Relaxed structures: In0.5625Ga0.4375As/In0.1875Ga0.8125As0.625Sb0.375 on InP(001)

Each layer is strained to the substrate's lattice, and an alloy is one quasirandom cell.

A superlattice of the two layers (As41Ga30In18Sb7), relaxed in r2SCAN:
96
Lattice="8.3226 0 0 0 8.3226 0 0 0 35.4784" pbc="T T T"
Ga 4.186 4.194 0.701
In 4.186 8.309 0.707
In 8.296 4.254 0.773
In 8.291 8.232 0.783
As 6.13 4.175 2.244
As 2.19 4.257 2.158
As 2.097 8.218 2.299
As 6.217 8.32 2.386
In 2.091 2.126 3.697
Ga 6.217 2.137 3.686
Ga 2.116 6.185 3.676
Ga 6.199 6.196 3.687
As 8.317 6.139 5.019
As 8.205 2.184 5.14
As 4.158 6.154 5.083
As 4.266 2.177 5.171
Ga 4.192 4.197 6.573
Ga 8.281 4.202 6.554
In 4.194 8.296 6.592
In 8.275 8.285 6.576
As 2.075 4.166 7.886
As 6.239 4.265 8.005
As 2.081 0.01 8.091
As 6.227 8.22 8.211
In 2.103 2.149 9.577
In 6.222 2.137 9.586
In 2.101 6.187 9.568
Ga 6.226 6.184 9.572
As 8.217 6.22 10.995
As 0.004 2.078 11.117
As 4.27 6.134 11.086
As 4.161 2.188 11.213
Ga 4.205 4.202 12.627
In 8.29 4.189 12.621
In 4.198 8.282 12.635
In 8.278 8.272 12.631
As 2.176 4.269 14.03
As 6.157 4.16 14.146
As 2.074 8.202 14.171
As 6.242 0 14.29
In 2.095 2.123 15.55
Ga 6.218 2.133 15.593
Ga 2.086 6.18 15.568
Ga 6.235 6.188 15.575
As 4.164 6.145 16.937
As 8.228 2.188 17.02
As 8.317 6.126 16.953
As 4.249 2.163 17.051
Ga 4.18 4.196 18.432
Ga 8.294 4.172 18.477
In 4.189 8.273 18.462
In 8.29 8.304 18.46
As 2.108 4.171 19.81
As 6.202 4.189 19.888
As 2.086 8.304 19.992
As 6.23 8.294 20.082
Ga 2.164 2.121 21.231
Ga 6.133 2.128 21.316
Ga 2.096 6.192 21.292
Ga 6.216 6.19 21.39
As 4.108 2.093 22.749
Sb 0.026 2.17 22.726
As 0.039 6.135 22.675
As 4.112 6.226 22.755
Ga 4.072 4.165 24.143
Ga 0.111 4.275 24.247
Ga 4.079 8.316 24.156
In 0.099 8.199 24.267
As 2.123 4.198 25.665
Sb 6.223 4.204 25.665
As 2.219 8.291 25.786
Sb 6.127 8.286 25.803
Ga 2.113 2.124 27.062
Ga 6.244 2.133 27.234
Ga 2.195 6.197 27.173
Ga 6.113 6.187 27.354
Sb 0.059 2.149 28.717
Sb 4.129 2.186 28.728
As 4.108 6.128 28.739
Sb 0.035 6.186 28.728
Ga 4.13 4.257 30.322
In 4.133 8.223 30.287
Ga 0.029 4.168 30.387
In 0.028 0.009 30.471
As 6.212 4.194 31.72
As 2.111 4.198 31.785
As 6.171 8.307 31.918
As 2.156 8.302 31.984
Ga 2.216 2.139 33.202
Ga 6.108 2.14 33.16
Ga 6.221 6.198 33.229
Ga 2.105 6.198 33.294
Sb 8.313 2.092 34.574
As 8.298 6.233 34.576
As 4.174 2.196 34.701
As 4.191 6.141 34.671
